Relaxed structures: Im-3m Fe(100) on Pn-3m SiC2N4(100)

5 cells of Fe(100) on 1 of SiC2N4(100), with [012] along [010]; the film is strained by +4.0% and +4.0% in the plane and −4.4% along its normal. The learned potential PET-MAD placed the film on the substrate, for up to three pairs of terminations. DFT then relaxed up to 6 Å on each side of the interface, with the rest of the substrate held and the rest of the film rigid, and the same atoms of each slab alone.

The slab of Pn-3m SiC2N4(100) alone (12 C, 24 N and 6 Si atoms), relaxed in r2SCAN+rVV10:
42
Lattice="6.6394 0 0 0 6.6394 0 0 0 33.6" pbc="T T F"
N 6.25 0.354 7.264
C 5.962 1.147 8.075
N 5.722 2.094 8.944
Si 4.474 2.384 9.895
N 3.151 1.415 10.126
C 2.099 1.264 10.718
N 4.364 3.817 10.754
C 5.108 4.778 10.898
N 5.747 5.762 11.083
N 1.057 1.089 11.273
Si 0.055 0.045 12.154
N 5.674 0.966 13.084
N 0.966 5.674 13.084
C 4.98 1.66 13.778
C 1.66 4.98 13.778
N 4.286 2.354 14.472
N 2.354 4.286 14.472
Si 3.32 3.32 15.437
N 2.354 2.354 16.403
N 4.286 4.286 16.403
C 1.66 1.66 17.097
C 4.98 4.98 17.097
N 0.966 0.966 17.791
N 5.674 5.674 17.791
Si 0 0 18.757
N 5.674 0.966 19.723
N 0.966 5.674 19.723
C 4.98 1.66 20.417
C 1.66 4.98 20.417
N 4.286 2.354 21.111
N 2.354 4.286 21.111
Si 3.273 3.27 22.077
N 2.256 2.227 22.924
N 4.186 4.211 23.137
C 2.081 1.151 23.426
C 5.117 4.87 23.496
N 6.025 5.61 23.834
N 1.949 0.04 23.89
Si 0.919 5.54 24.492
N 1.543 4.315 25.315
C 1.056 3.142 25.585
N 0.701 2.044 25.786

The strained slab of Im-3m Fe(100) alone (45 Fe atoms), relaxed in r2SCAN+rVV10:
45
Lattice="6.6394 0 0 0 6.6394 0 0 0 24" pbc="T T F"
Fe 5.386 0.999 6.618
Fe 1.402 2.326 6.618
Fe 4.058 3.654 6.618
Fe 0.074 4.982 6.618
Fe 2.73 6.31 6.618
Fe 0.739 0.334 7.883
Fe 3.395 1.662 7.883
Fe 6.051 2.99 7.883
Fe 2.067 4.318 7.883
Fe 4.723 5.646 7.883
Fe 5.386 0.998 9.27
Fe 1.403 2.326 9.27
Fe 4.058 3.654 9.27
Fe 0.075 4.982 9.27
Fe 2.731 6.31 9.27
Fe 0.739 0.334 10.642
Fe 3.395 1.662 10.642
Fe 6.051 2.99 10.642
Fe 2.067 4.318 10.642
Fe 4.723 5.646 10.642
Fe 5.386 0.998 12
Fe 1.403 2.326 12
Fe 4.058 3.654 12
Fe 0.075 4.982 12
Fe 2.731 6.31 12
Fe 0.739 0.334 13.365
Fe 3.395 1.662 13.365
Fe 6.05 2.99 13.365
Fe 2.067 4.318 13.365
Fe 4.722 5.646 13.365
Fe 5.386 0.998 14.729
Fe 1.403 2.326 14.729
Fe 4.058 3.654 14.729
Fe 0.075 4.982 14.729
Fe 2.731 6.31 14.729
Fe 0.739 0.334 16.094
Fe 3.395 1.662 16.094
Fe 6.05 2.99 16.094
Fe 2.067 4.318 16.094
Fe 4.722 5.646 16.094
Fe 5.386 0.998 17.459
Fe 1.403 2.326 17.459
Fe 4.058 3.654 17.459
Fe 0.075 4.982 17.459
Fe 2.731 6.31 17.459
